Relaxed structures from a DFT study of the etch step (*N)2(*NH)SiF + H2O(g) → (*N)(*NH)SiF(OH) + *NH (H2O breaking the Si-N back bond (to *N)) on amorphous Si3N4 with 4.3 NH2 and 4.3 NH per nm²

They can include metastable forms, forms that only their symmetry keeps from distorting, and reference structures, such as a clean host or a free molecule. Many lattices were held, and may come from another functional. Learned potentials proposed many of the starting structures, and made any amorphous part.

A slab (1 F, 26 H, 45 N and 31 Si atoms), relaxed in r2SCAN+rVV10 with the first 39 atoms held:
103
Lattice="10.7284 0 0 0.5929 10.8538 0 0 0 22.5" pbc="T T F"
H 2.188 4.547 6
H 5.754 2.33 6.18
H 10.494 4.261 6.169
H 3.997 7.335 6.398
H 6.981 8.052 6.418
H 3.483 2.948 6.589
H 6.258 10.457 6.727
H 5.228 4.859 6.786
Si 1.007 4.577 6.898
H 1.956 8.568 7.009
H 10.335 1.802 7.179
N 3.734 6.919 7.282
Si 5.192 1.868 7.478
N 3.711 2.662 7.536
N 8.811 6.255 7.483
H 2.967 10.382 7.474
N 5.474 0.144 7.553
H 8.732 0.884 7.606
H 11.187 8.916 7.608
N 0.959 6.191 7.706
Si 7.428 7.49 7.714
N 8.138 0.096 7.828
Si 4.791 5.75 7.882
Si 2.231 7.385 7.867
N 10.335 8.554 8.019
N 1.193 3.546 8.275
Si 10.277 6.88 8.401
N 3.258 10.443 8.433
Si 10.619 2.415 8.501
N 6.178 6.616 8.522
Si 6.697 0.455 8.707
N 6.376 2.136 8.839
Si 2.889 3.427 8.774
Si 9.291 9.658 8.783
Si 8.696 4.95 8.914
N 7.897 8.588 8.904
N 9.094 3.269 8.985
N 3.942 4.813 9.137
N 2.371 7.853 9.543
Si 2.26 0.795 9.618
N 0.538 1.141 9.568
Si 3.482 9.26 9.629
Si 7.494 3.032 9.822
N 9.803 5.961 9.785
N 7.272 4.741 9.889
N 3.081 2.264 9.999
N 4.978 8.627 9.998
Si 6.637 8.916 10.04
Si 6.424 6.201 10.216
N 7.103 10.531 10.345
N 9.643 10.516 10.315
Si 3.92 5.094 10.826
N 3.417 10.556 10.807
Si 10.516 0.274 10.904
Si 1.963 7.066 11.101
N 7.036 7.59 11.099
N 5.011 6.284 11.246
N 2.294 5.343 11.264
N 7.76 2.443 11.433
Si 10.038 5.74 11.448
Si 8.428 10.322 11.513
Si 3.638 2.451 11.63
N 4.633 3.796 11.645
Si 4.696 7.945 11.614
N 0.958 9.688 11.617
N 10.53 4.104 11.809
N 11.109 7.055 11.753
N 3.03 7.996 12.141
N 4.732 1.26 12.206
N 10.453 1.362 12.275
Si 9.409 2.787 12.285
Si 4.364 10.7 12.261
Si 6.434 1.724 12.449
Si 1.457 4.26 12.39
Si 10.636 8.572 12.423
N 8.958 8.856 12.378
N 8.729 6.018 12.509
Si 7.92 7.497 12.544
N 2.209 2.689 12.577
H 4.943 4.089 12.566
N 5.257 9.279 12.587
Si 2.138 9.367 12.844
N 7.364 0.378 12.895
Si 1.249 1.401 13.229
H 8.586 5.286 13.208
N 2.933 10.836 13.317
H 5.755 9.113 13.457
F 6.259 2.715 13.711
H 7.824 10.667 13.722
N 8.936 3.304 13.858
N 1.607 4.981 13.943
N 0.856 8.806 13.878
H 1.292 5.936 14.046
N 7.028 7.632 14.03
H 6.4 6.866 14.249
H 8.162 2.861 14.33
H 9.731 3.382 14.484
H 0.961 8.141 14.632
H 1.333 4.415 14.736
N 0.734 1.84 14.819
H 7.619 7.792 14.838
H 10.655 1.317 15.138
H 1.465 1.751 15.516

A slab (1 F, 28 H, 45 N, 1 O and 31 Si atoms), relaxed in r2SCAN+rVV10 with the first 39 atoms held:
106
Lattice="10.7284 0 0 0.5929 10.8538 0 0 0 22.5" pbc="T T F"
H 2.188 4.547 6
H 5.754 2.33 6.18
H 10.494 4.261 6.169
H 3.997 7.335 6.398
H 6.981 8.052 6.418
H 3.483 2.948 6.589
H 6.258 10.457 6.727
H 5.228 4.859 6.786
Si 1.007 4.577 6.898
H 1.956 8.568 7.009
H 10.335 1.802 7.179
N 3.734 6.919 7.282
Si 5.192 1.868 7.478
N 3.711 2.662 7.536
N 8.811 6.255 7.483
H 2.967 10.382 7.474
N 5.474 0.144 7.553
H 8.732 0.884 7.606
H 11.187 8.916 7.608
N 0.959 6.191 7.706
Si 7.428 7.49 7.714
N 8.138 0.096 7.828
Si 4.791 5.75 7.882
Si 2.231 7.385 7.867
N 10.335 8.554 8.019
N 1.193 3.546 8.275
Si 10.277 6.88 8.401
N 3.258 10.443 8.433
Si 10.619 2.415 8.501
N 6.178 6.616 8.522
Si 6.697 0.455 8.707
N 6.376 2.136 8.839
Si 2.889 3.427 8.774
Si 9.291 9.658 8.783
Si 8.696 4.95 8.914
N 7.897 8.588 8.904
N 9.094 3.269 8.985
N 3.942 4.813 9.137
N 2.371 7.853 9.543
Si 2.264 0.794 9.617
N 0.545 1.148 9.567
Si 3.483 9.259 9.629
Si 7.494 3.032 9.823
N 9.796 5.965 9.787
N 7.273 4.742 9.893
N 3.086 2.26 9.992
N 4.978 8.62 9.993
Si 6.637 8.919 10.042
Si 6.429 6.206 10.221
N 7.103 10.534 10.34
N 9.647 10.544 10.299
Si 3.912 5.085 10.827
N 3.429 10.556 10.805
Si 10.521 0.282 10.898
Si 1.964 7.064 11.098
N 7.019 7.601 11.123
N 2.286 5.341 11.256
N 5.012 6.274 11.263
N 7.752 2.446 11.436
Si 10.026 5.75 11.453
Si 8.438 10.339 11.496
Si 3.623 2.443 11.625
Si 4.701 7.951 11.614
N 0.972 9.693 11.594
N 4.612 3.791 11.667
N 10.516 4.113 11.816
N 11.111 7.055 11.75
N 3.032 7.995 12.134
N 4.727 1.261 12.205
N 10.445 1.362 12.275
Si 9.406 2.791 12.288
N 8.983 8.874 12.322
Si 4.363 10.699 12.268
Si 6.427 1.717 12.446
Si 1.449 4.262 12.392
Si 10.648 8.582 12.399
N 8.709 6.036 12.508
N 2.195 2.687 12.571
H 4.783 4.071 12.634
Si 7.937 7.539 12.561
N 5.247 9.277 12.598
Si 2.141 9.37 12.834
N 7.362 0.373 12.887
Si 1.24 1.4 13.232
H 8.61 5.337 13.245
H 5.497 5.691 13.162
N 2.929 10.84 13.313
H 5.811 9.115 13.432
F 6.271 2.674 13.74
H 7.797 10.645 13.698
N 8.931 3.306 13.866
N 1.604 4.985 13.93
N 0.851 8.818 13.861
H 6.229 4.652 14.03
O 5.596 5.382 14.081
H 1.401 5.963 14.063
N 7.156 7.805 14.078
H 8.236 2.772 14.368
H 9.746 3.438 14.459
H 6.613 7.032 14.463
H 0.943 8.158 14.62
N 0.728 1.837 14.821
H 1.479 4.435 14.766
H 7.788 8.169 14.781
H 10.646 1.321 15.144
H 1.457 1.754 15.521

A slab (1 F, 28 H, 45 N, 1 O and 31 Si atoms), relaxed in r2SCAN+rVV10 with the first 39 atoms held:
106
Lattice="10.7284 0 0 0.5929 10.8538 0 0 0 22.5" pbc="T T F"
H 2.188 4.547 6
H 5.754 2.33 6.18
H 10.494 4.261 6.169
H 3.997 7.335 6.398
H 6.981 8.052 6.418
H 3.483 2.948 6.589
H 6.258 10.457 6.727
H 5.228 4.859 6.786
Si 1.007 4.577 6.898
H 1.956 8.568 7.009
H 10.335 1.802 7.179
N 3.734 6.919 7.282
Si 5.192 1.868 7.478
N 3.711 2.662 7.536
N 8.811 6.255 7.483
H 2.967 10.382 7.474
N 5.474 0.144 7.553
H 8.732 0.884 7.606
H 11.187 8.916 7.608
N 0.959 6.191 7.706
Si 7.428 7.49 7.714
N 8.138 0.096 7.828
Si 4.791 5.75 7.882
Si 2.231 7.385 7.867
N 10.335 8.554 8.019
N 1.193 3.546 8.275
Si 10.277 6.88 8.401
N 3.258 10.443 8.433
Si 10.619 2.415 8.501
N 6.178 6.616 8.522
Si 6.697 0.455 8.707
N 6.376 2.136 8.839
Si 2.889 3.427 8.774
Si 9.291 9.658 8.783
Si 8.696 4.95 8.914
N 7.897 8.588 8.904
N 9.094 3.269 8.985
N 3.942 4.813 9.137
N 2.371 7.853 9.543
Si 2.239 0.791 9.62
N 0.52 1.131 9.563
Si 3.467 9.258 9.634
Si 7.532 3.031 9.783
N 9.8 5.95 9.782
N 7.255 4.732 9.864
N 3.073 2.248 10.011
N 4.957 8.626 10.036
Si 6.624 8.907 10.037
Si 6.421 6.192 10.212
N 7.048 10.536 10.339
N 9.602 10.555 10.327
Si 3.942 5.052 10.84
N 3.348 10.54 10.821
Si 10.505 0.259 10.911
Si 1.95 7.044 11.098
N 7.037 7.577 11.076
N 8.088 2.539 11.336
N 2.319 5.325 11.29
N 5.015 6.257 11.258
Si 10.023 5.738 11.441
Si 8.343 10.396 11.506
N 4.651 3.729 11.612
Si 4.665 7.91 11.635
N 0.906 9.649 11.608
Si 3.633 2.413 11.658
N 11.087 7.039 11.74
N 10.57 4.15 11.863
H 7.333 2.585 12.013
N 2.989 7.962 12.164
N 10.531 1.344 12.286
Si 9.555 2.781 12.256
N 8.897 8.893 12.347
Si 4.208 10.61 12.313
N 4.537 1.167 12.401
Si 1.483 4.259 12.424
Si 10.557 8.555 12.387
H 5.169 3.93 12.461
N 8.68 6.014 12.476
Si 7.881 7.52 12.542
N 2.208 2.691 12.611
N 5.203 9.238 12.625
N 7.27 0.361 12.939
Si 2.034 9.296 12.874
Si 1.27 1.374 13.304
H 8.645 5.438 13.305
N 2.822 10.737 13.381
Si 5.875 1.212 13.452
H 5.455 9.06 13.59
H 8.358 10.81 13.728
O 6.233 2.751 13.838
N 8.961 3.026 13.905
N 0.737 8.745 13.872
H 7.212 2.936 13.977
N 1.423 4.891 14.042
N 7.06 7.547 14.048
H 1.113 5.857 14.097
H 9.427 3.815 14.348
H 9.236 2.228 14.478
H 6.713 6.705 14.482
H 2.297 4.813 14.552
H 0.797 8.083 14.631
H 7.24 8.275 14.722
F 5.443 0.445 14.797
N 0.812 1.728 14.922
H 0.869 2.704 15.191
H 1.262 1.149 15.619

A slab (1 F, 28 H, 45 N, 1 O and 31 Si atoms), relaxed in r2SCAN+rVV10 with the first 39 atoms held:
106
Lattice="10.7284 0 0 0.5929 10.8538 0 0 0 22.5" pbc="T T F"
H 2.188 4.547 6
H 5.754 2.33 6.18
H 10.494 4.261 6.169
H 3.997 7.335 6.398
H 6.981 8.052 6.418
H 3.483 2.948 6.589
H 6.258 10.457 6.727
H 5.228 4.859 6.786
Si 1.007 4.577 6.898
H 1.956 8.568 7.009
H 10.335 1.802 7.179
N 3.734 6.919 7.282
Si 5.192 1.868 7.478
N 3.711 2.662 7.536
N 8.811 6.255 7.483
H 2.967 10.382 7.474
N 5.474 0.144 7.553
H 8.732 0.884 7.606
H 11.187 8.916 7.608
N 0.959 6.191 7.706
Si 7.428 7.49 7.714
N 8.138 0.096 7.828
Si 4.791 5.75 7.882
Si 2.231 7.385 7.867
N 10.335 8.554 8.019
N 1.193 3.546 8.275
Si 10.277 6.88 8.401
N 3.258 10.443 8.433
Si 10.619 2.415 8.501
N 6.178 6.616 8.522
Si 6.697 0.455 8.707
N 6.376 2.136 8.839
Si 2.889 3.427 8.774
Si 9.291 9.658 8.783
Si 8.696 4.95 8.914
N 7.897 8.588 8.904
N 9.094 3.269 8.985
N 3.942 4.813 9.137
N 2.371 7.853 9.543
Si 2.258 0.795 9.619
N 0.535 1.141 9.569
Si 3.482 9.261 9.629
Si 7.492 3.035 9.825
N 9.806 5.958 9.787
N 7.273 4.743 9.889
N 3.079 2.265 10.001
N 4.978 8.635 9.998
Si 6.636 8.916 10.04
Si 6.422 6.203 10.214
N 7.102 10.531 10.345
N 9.641 10.511 10.32
Si 3.927 5.091 10.823
N 3.409 10.556 10.809
Si 10.514 0.272 10.906
Si 1.964 7.07 11.101
N 7.035 7.589 11.097
N 5.004 6.291 11.225
N 2.3 5.345 11.265
N 7.759 2.452 11.44
Si 10.035 5.747 11.453
Si 8.423 10.314 11.517
Si 3.65 2.459 11.626
N 4.645 3.801 11.649
Si 4.696 7.944 11.614
N 0.952 9.687 11.625
N 10.531 4.111 11.829
N 11.111 7.055 11.76
N 3.028 7.996 12.143
N 4.732 1.26 12.204
N 10.458 1.366 12.275
Si 9.407 2.785 12.293
Si 4.363 10.7 12.259
Si 1.462 4.257 12.372
Si 10.629 8.57 12.433
N 8.948 8.848 12.39
Si 6.432 1.726 12.454
N 8.736 6.024 12.519
N 2.219 2.696 12.581
H 4.886 4.151 12.581
Si 7.898 7.489 12.556
N 5.256 9.28 12.585
Si 2.136 9.367 12.846
N 7.365 0.379 12.894
Si 1.253 1.404 13.225
H 8.56 5.281 13.197
N 2.932 10.84 13.318
H 5.735 9.104 13.465
F 6.254 2.692 13.739
H 7.822 10.668 13.721
N 8.932 3.293 13.867
N 1.648 4.996 13.945
N 0.856 8.805 13.884
H 1.256 5.93 14.01
N 6.959 7.579 14.01
H 6.245 6.862 14.139
H 3.561 5.226 14.249
H 8.146 2.857 14.328
O 4.543 5.272 14.338
H 9.72 3.355 14.503
H 0.963 8.148 14.644
H 1.286 4.425 14.704
N 0.743 1.858 14.817
H 4.782 4.484 14.837
H 7.511 7.633 14.858
H 10.667 1.33 15.14
H 1.478 1.76 15.509

A slab (1 F, 28 H, 45 N, 1 O and 31 Si atoms), relaxed in r2SCAN+rVV10 with the first 39 atoms held:
106
Lattice="10.7284 0 0 0.5929 10.8538 0 0 0 22.5" pbc="T T F"
H 2.188 4.547 6
H 5.754 2.33 6.18
H 10.494 4.261 6.169
H 3.997 7.335 6.398
H 6.981 8.052 6.418
H 3.483 2.948 6.589
H 6.258 10.457 6.727
H 5.228 4.859 6.786
Si 1.007 4.577 6.898
H 1.956 8.568 7.009
H 10.335 1.802 7.179
N 3.734 6.919 7.282
Si 5.192 1.868 7.478
N 3.711 2.662 7.536
N 8.811 6.255 7.483
H 2.967 10.382 7.474
N 5.474 0.144 7.553
H 8.732 0.884 7.606
H 11.187 8.916 7.608
N 0.959 6.191 7.706
Si 7.428 7.49 7.714
N 8.138 0.096 7.828
Si 4.791 5.75 7.882
Si 2.231 7.385 7.867
N 10.335 8.554 8.019
N 1.193 3.546 8.275
Si 10.277 6.88 8.401
N 3.258 10.443 8.433
Si 10.619 2.415 8.501
N 6.178 6.616 8.522
Si 6.697 0.455 8.707
N 6.376 2.136 8.839
Si 2.889 3.427 8.774
Si 9.291 9.658 8.783
Si 8.696 4.95 8.914
N 7.897 8.588 8.904
N 9.094 3.269 8.985
N 3.942 4.813 9.137
N 2.371 7.853 9.543
Si 2.253 0.797 9.614
N 0.533 1.143 9.568
Si 3.471 9.262 9.638
Si 7.49 3.035 9.827
N 9.797 5.969 9.788
N 7.273 4.748 9.893
N 3.076 2.265 9.998
N 4.975 8.64 9.988
Si 6.625 8.929 10.01
Si 6.408 6.203 10.217
N 7.103 10.533 10.342
N 9.647 10.514 10.304
Si 3.919 5.08 10.828
N 3.391 10.561 10.811
Si 10.518 0.265 10.903
Si 1.994 7.072 11.112
N 6.955 7.632 11.136
N 4.999 6.275 11.234
N 2.301 5.341 11.275
N 7.748 2.444 11.437
Si 10.053 5.742 11.448
Si 8.438 10.294 11.498
Si 3.63 2.441 11.63
N 4.634 3.781 11.648
Si 4.764 7.951 11.622
N 0.956 9.675 11.614
N 10.528 4.1 11.803
N 0.406 7.043 11.758
N 3.071 8.022 12.139
N 4.715 1.238 12.196
N 10.436 1.353 12.275
Si 9.401 2.786 12.278
N 8.963 8.815 12.319
Si 4.316 10.697 12.277
Si 6.423 1.685 12.441
Si 1.455 4.257 12.395
Si 10.638 8.555 12.419
N 8.738 6.016 12.51
Si 7.912 7.478 12.55
N 2.199 2.681 12.577
H 4.942 4.078 12.569
N 5.22 9.28 12.694
H 6.185 9.577 12.825
N 7.278 0.283 12.864
Si 2.128 9.358 12.854
Si 1.227 1.401 13.234
H 8.557 5.243 13.156
N 2.903 10.836 13.327
F 6.266 2.647 13.727
N 8.919 3.309 13.847
H 8.081 10.795 13.806
N 1.594 4.975 13.948
N 0.845 8.797 13.873
H 1.296 5.936 14.051
N 7.079 7.512 14.071
H 6.157 7.932 14.13
H 8.14 2.87 14.316
H 9.711 3.384 14.479
H 7.084 6.631 14.57
H 1.314 4.414 14.742
H 0.908 8.188 14.675
N 0.71 1.849 14.818
H 7.937 8.951 15.059
H 10.649 1.305 15.153
O 8.248 9.802 15.442
H 1.448 1.79 15.511
H 7.607 10.006 16.129

A slab (1 F, 28 H, 45 N, 1 O and 31 Si atoms), relaxed in r2SCAN+rVV10 with the first 39 atoms held:
106
Lattice="10.7284 0 0 0.5929 10.8538 0 0 0 22.5" pbc="T T F"
H 2.188 4.547 6
H 5.754 2.33 6.18
H 10.494 4.261 6.169
H 3.997 7.335 6.398
H 6.981 8.052 6.418
H 3.483 2.948 6.589
H 6.258 10.457 6.727
H 5.228 4.859 6.786
Si 1.007 4.577 6.898
H 1.956 8.568 7.009
H 10.335 1.802 7.179
N 3.734 6.919 7.282
Si 5.192 1.868 7.478
N 3.711 2.662 7.536
N 8.811 6.255 7.483
H 2.967 10.382 7.474
N 5.474 0.144 7.553
H 8.732 0.884 7.606
H 11.187 8.916 7.608
N 0.959 6.191 7.706
Si 7.428 7.49 7.714
N 8.138 0.096 7.828
Si 4.791 5.75 7.882
Si 2.231 7.385 7.867
N 10.335 8.554 8.019
N 1.193 3.546 8.275
Si 10.277 6.88 8.401
N 3.258 10.443 8.433
Si 10.619 2.415 8.501
N 6.178 6.616 8.522
Si 6.697 0.455 8.707
N 6.376 2.136 8.839
Si 2.889 3.427 8.774
Si 9.291 9.658 8.783
Si 8.696 4.95 8.914
N 7.897 8.588 8.904
N 9.094 3.269 8.985
N 3.942 4.813 9.137
N 2.371 7.853 9.543
Si 2.264 0.793 9.616
N 0.546 1.149 9.567
Si 3.483 9.259 9.629
Si 7.493 3.033 9.824
N 9.795 5.966 9.788
N 7.272 4.743 9.892
N 3.086 2.26 9.991
N 4.978 8.618 9.992
Si 6.636 8.919 10.042
Si 6.43 6.206 10.22
N 7.103 10.535 10.339
N 9.647 10.545 10.297
Si 3.913 5.084 10.828
N 3.426 10.555 10.805
Si 10.521 0.283 10.898
Si 1.963 7.064 11.097
N 7.017 7.603 11.124
N 2.286 5.34 11.256
N 5.014 6.272 11.261
N 7.75 2.448 11.439
Si 10.025 5.751 11.455
Si 8.438 10.34 11.494
Si 3.622 2.443 11.624
Si 4.703 7.95 11.614
N 0.973 9.694 11.594
N 4.61 3.791 11.67
N 11.111 7.056 11.749
N 10.513 4.114 11.82
N 3.032 7.994 12.133
N 4.726 1.26 12.204
N 10.443 1.362 12.274
Si 9.403 2.79 12.29
N 8.985 8.876 12.318
Si 4.363 10.698 12.266
Si 6.425 1.716 12.448
Si 1.449 4.262 12.391
Si 10.649 8.583 12.397
N 8.709 6.04 12.511
N 2.192 2.685 12.565
H 4.773 4.073 12.638
Si 7.938 7.544 12.562
N 5.246 9.277 12.597
Si 2.142 9.371 12.833
N 7.362 0.373 12.885
H 5.585 5.662 13.113
Si 1.239 1.4 13.229
H 8.604 5.342 13.247
N 2.929 10.841 13.311
H 5.815 9.116 13.428
F 6.268 2.662 13.749
H 7.8 10.646 13.698
N 8.925 3.299 13.869
N 1.605 4.983 13.933
N 0.853 8.818 13.859
H 6.275 4.627 14.024
O 5.662 5.375 14.042
H 1.419 5.966 14.057
N 7.157 7.819 14.077
H 8.238 2.754 14.371
H 9.738 3.438 14.464
H 6.618 7.045 14.463
H 0.945 8.157 14.618
N 0.732 1.841 14.819
H 1.422 4.438 14.762
H 7.786 8.191 14.778
H 10.653 1.323 15.147
H 1.466 1.755 15.514

A slab (1 F, 28 H, 45 N, 1 O and 31 Si atoms), relaxed in r2SCAN+rVV10 with the first 39 atoms held:
106
Lattice="10.7284 0 0 0.5929 10.8538 0 0 0 22.5" pbc="T T F"
H 2.188 4.547 6
H 5.754 2.33 6.18
H 10.494 4.261 6.169
H 3.997 7.335 6.398
H 6.981 8.052 6.418
H 3.483 2.948 6.589
H 6.258 10.457 6.727
H 5.228 4.859 6.786
Si 1.007 4.577 6.898
H 1.956 8.568 7.009
H 10.335 1.802 7.179
N 3.734 6.919 7.282
Si 5.192 1.868 7.478
N 3.711 2.662 7.536
N 8.811 6.255 7.483
H 2.967 10.382 7.474
N 5.474 0.144 7.553
H 8.732 0.884 7.606
H 11.187 8.916 7.608
N 0.959 6.191 7.706
Si 7.428 7.49 7.714
N 8.138 0.096 7.828
Si 4.791 5.75 7.882
Si 2.231 7.385 7.867
N 10.335 8.554 8.019
N 1.193 3.546 8.275
Si 10.277 6.88 8.401
N 3.258 10.443 8.433
Si 10.619 2.415 8.501
N 6.178 6.616 8.522
Si 6.697 0.455 8.707
N 6.376 2.136 8.839
Si 2.889 3.427 8.774
Si 9.291 9.658 8.783
Si 8.696 4.95 8.914
N 7.897 8.588 8.904
N 9.094 3.269 8.985
N 3.942 4.813 9.137
N 2.371 7.853 9.543
Si 2.258 0.795 9.619
N 0.536 1.141 9.569
Si 3.482 9.261 9.629
Si 7.492 3.035 9.825
N 9.806 5.958 9.787
N 7.273 4.743 9.889
N 3.08 2.265 10
N 4.978 8.634 9.998
Si 6.636 8.916 10.04
Si 6.423 6.204 10.214
N 7.102 10.531 10.345
N 9.64 10.512 10.32
Si 3.927 5.092 10.822
N 3.411 10.556 10.809
Si 10.514 0.272 10.907
Si 1.964 7.071 11.101
N 7.035 7.59 11.097
N 5.004 6.292 11.225
N 2.3 5.346 11.266
N 7.759 2.452 11.44
Si 10.036 5.747 11.454
Si 8.423 10.315 11.517
Si 3.65 2.459 11.627
N 4.645 3.802 11.648
Si 4.697 7.945 11.615
N 0.952 9.687 11.625
N 10.532 4.112 11.832
N 11.111 7.055 11.76
N 3.029 7.997 12.143
N 4.732 1.261 12.206
N 10.458 1.366 12.276
Si 9.407 2.786 12.294
Si 4.363 10.701 12.26
Si 1.463 4.257 12.373
Si 10.629 8.571 12.434
N 8.948 8.849 12.391
Si 6.432 1.727 12.454
N 8.734 6.023 12.519
N 2.219 2.696 12.58
H 4.889 4.153 12.578
Si 7.898 7.49 12.557
N 5.257 9.281 12.585
Si 2.136 9.368 12.846
N 7.365 0.38 12.895
Si 1.253 1.405 13.226
H 8.564 5.283 13.201
N 2.932 10.84 13.318
H 5.736 9.104 13.465
F 6.253 2.694 13.739
H 7.819 10.667 13.72
N 8.931 3.295 13.868
N 1.653 4.997 13.945
N 0.856 8.806 13.884
H 1.267 5.934 14.009
N 6.961 7.579 14.01
H 6.248 6.861 14.144
H 8.15 2.854 14.33
H 3.571 5.214 14.255
O 4.552 5.265 14.348
H 9.721 3.36 14.502
H 0.964 8.149 14.644
H 1.288 4.43 14.706
N 0.745 1.863 14.816
H 4.8 4.459 14.813
H 7.512 7.642 14.858
H 10.671 1.337 15.145
H 1.481 1.775 15.508

A slab (1 F, 28 H, 45 N, 1 O and 31 Si atoms), relaxed in r2SCAN+rVV10 with the first 39 atoms held:
106
Lattice="10.7284 0 0 0.5929 10.8538 0 0 0 22.5" pbc="T T F"
H 2.188 4.547 6
H 5.754 2.33 6.18
H 10.494 4.261 6.169
H 3.997 7.335 6.398
H 6.981 8.052 6.418
H 3.483 2.948 6.589
H 6.258 10.457 6.727
H 5.228 4.859 6.786
Si 1.007 4.577 6.898
H 1.956 8.568 7.009
H 10.335 1.802 7.179
N 3.734 6.919 7.282
Si 5.192 1.868 7.478
N 3.711 2.662 7.536
N 8.811 6.255 7.483
H 2.967 10.382 7.474
N 5.474 0.144 7.553
H 8.732 0.884 7.606
H 11.187 8.916 7.608
N 0.959 6.191 7.706
Si 7.428 7.49 7.714
N 8.138 0.096 7.828
Si 4.791 5.75 7.882
Si 2.231 7.385 7.867
N 10.335 8.554 8.019
N 1.193 3.546 8.275
Si 10.277 6.88 8.401
N 3.258 10.443 8.433
Si 10.619 2.415 8.501
N 6.178 6.616 8.522
Si 6.697 0.455 8.707
N 6.376 2.136 8.839
Si 2.889 3.427 8.774
Si 9.291 9.658 8.783
Si 8.696 4.95 8.914
N 7.897 8.588 8.904
N 9.094 3.269 8.985
N 3.942 4.813 9.137
N 2.371 7.853 9.543
Si 2.239 0.794 9.617
N 0.521 1.134 9.563
Si 3.462 9.259 9.638
Si 7.532 3.031 9.784
N 9.802 5.949 9.781
N 7.261 4.737 9.878
N 3.076 2.247 10.009
Si 6.624 8.909 10.035
N 4.956 8.64 10.051
Si 6.413 6.195 10.211
N 7.051 10.537 10.338
N 9.607 10.559 10.321
Si 3.939 5.044 10.841
N 3.34 10.543 10.821
Si 10.509 0.257 10.91
Si 1.953 7.038 11.099
N 7.01 7.585 11.088
N 5.007 6.252 11.248
N 8.089 2.534 11.333
N 2.317 5.318 11.291
Si 10.024 5.738 11.445
Si 8.351 10.391 11.499
N 4.651 3.724 11.614
Si 4.676 7.903 11.642
N 0.911 9.646 11.604
Si 3.634 2.407 11.657
N 11.089 7.038 11.734
N 10.565 4.14 11.839
H 7.334 2.546 12.012
N 2.992 7.957 12.164
N 10.532 1.336 12.29
Si 9.558 2.773 12.253
N 8.904 8.881 12.315
Si 4.204 10.604 12.309
N 4.54 1.156 12.392
Si 1.472 4.249 12.419
Si 10.562 8.552 12.38
H 5.156 3.929 12.471
N 8.728 6.047 12.532
Si 7.874 7.528 12.547
N 2.208 2.684 12.608
N 5.197 9.227 12.664
N 7.278 0.348 12.935
Si 2.035 9.289 12.872
H 8.29 5.257 12.989
Si 1.272 1.368 13.307
Si 5.877 1.192 13.447
N 2.825 10.73 13.383
H 5.203 9.021 13.658
H 8.36 10.792 13.725
O 6.231 2.731 13.835
N 8.958 3.051 13.893
N 0.735 8.742 13.867
H 7.209 2.921 13.977
N 1.385 4.867 14.038
N 7.004 7.505 14.034
H 0.999 5.803 14.107
H 9.396 3.872 14.305
H 9.243 2.277 14.493
H 6.91 8.38 14.533
H 2.26 4.846 14.551
H 0.794 8.074 14.621
H 7.275 6.783 14.688
F 5.444 0.423 14.791
N 0.812 1.724 14.923
H 0.877 2.7 15.191
H 1.252 1.14 15.621

A slab (1 F, 28 H, 45 N, 1 O and 31 Si atoms), relaxed in r2SCAN+rVV10 with the first 39 atoms held:
106
Lattice="10.7284 0 0 0.5929 10.8538 0 0 0 22.5" pbc="T T F"
H 2.188 4.547 6
H 5.754 2.33 6.18
H 10.494 4.261 6.169
H 3.997 7.335 6.398
H 6.981 8.052 6.418
H 3.483 2.948 6.589
H 6.258 10.457 6.727
H 5.228 4.859 6.786
Si 1.007 4.577 6.898
H 1.956 8.568 7.009
H 10.335 1.802 7.179
N 3.734 6.919 7.282
Si 5.192 1.868 7.478
N 3.711 2.662 7.536
N 8.811 6.255 7.483
H 2.967 10.382 7.474
N 5.474 0.144 7.553
H 8.732 0.884 7.606
H 11.187 8.916 7.608
N 0.959 6.191 7.706
Si 7.428 7.49 7.714
N 8.138 0.096 7.828
Si 4.791 5.75 7.882
Si 2.231 7.385 7.867
N 10.335 8.554 8.019
N 1.193 3.546 8.275
Si 10.277 6.88 8.401
N 3.258 10.443 8.433
Si 10.619 2.415 8.501
N 6.178 6.616 8.522
Si 6.697 0.455 8.707
N 6.376 2.136 8.839
Si 2.889 3.427 8.774
Si 9.291 9.658 8.783
Si 8.696 4.95 8.914
N 7.897 8.588 8.904
N 9.094 3.269 8.985
N 3.942 4.813 9.137
N 2.371 7.853 9.543
Si 2.239 0.791 9.62
N 0.52 1.131 9.562
Si 3.468 9.258 9.634
Si 7.532 3.031 9.783
N 9.8 5.951 9.783
N 7.256 4.732 9.865
N 3.073 2.248 10.011
N 4.958 8.627 10.037
Si 6.626 8.907 10.039
Si 6.421 6.192 10.213
N 7.049 10.537 10.338
N 9.604 10.555 10.326
Si 3.941 5.052 10.84
N 3.348 10.54 10.821
Si 10.506 0.258 10.91
Si 1.95 7.043 11.097
N 7.038 7.576 11.077
N 8.086 2.537 11.336
N 2.317 5.325 11.289
N 5.015 6.257 11.257
Si 10.022 5.738 11.442
Si 8.345 10.399 11.506
N 4.649 3.729 11.612
Si 4.665 7.909 11.635
N 0.907 9.648 11.608
Si 3.632 2.413 11.658
N 11.087 7.039 11.74
N 10.568 4.15 11.864
H 7.331 2.594 12.013
N 2.989 7.961 12.163
N 10.532 1.343 12.284
Si 9.554 2.779 12.256
N 8.896 8.895 12.347
Si 4.209 10.609 12.313
N 4.538 1.167 12.4
Si 1.482 4.258 12.424
Si 10.557 8.555 12.387
H 5.17 3.93 12.46
N 8.682 6.016 12.482
Si 7.881 7.521 12.544
N 2.207 2.69 12.611
N 5.204 9.237 12.626
N 7.271 0.363 12.94
Si 2.035 9.295 12.873
Si 1.27 1.373 13.303
H 8.649 5.438 13.309
N 2.824 10.736 13.38
Si 5.877 1.215 13.45
H 5.453 9.054 13.59
H 8.343 10.793 13.73
O 6.232 2.756 13.832
N 8.96 3.024 13.905
N 0.738 8.745 13.872
H 7.21 2.944 13.973
N 1.426 4.889 14.042
N 7.053 7.55 14.048
H 1.136 5.86 14.1
H 9.447 3.792 14.36
H 9.204 2.21 14.469
H 6.767 6.695 14.503
H 2.295 4.789 14.556
H 0.798 8.083 14.632
H 7.249 8.277 14.72
F 5.448 0.452 14.798
N 0.814 1.718 14.923
H 0.86 2.692 15.199
H 1.277 1.14 15.612
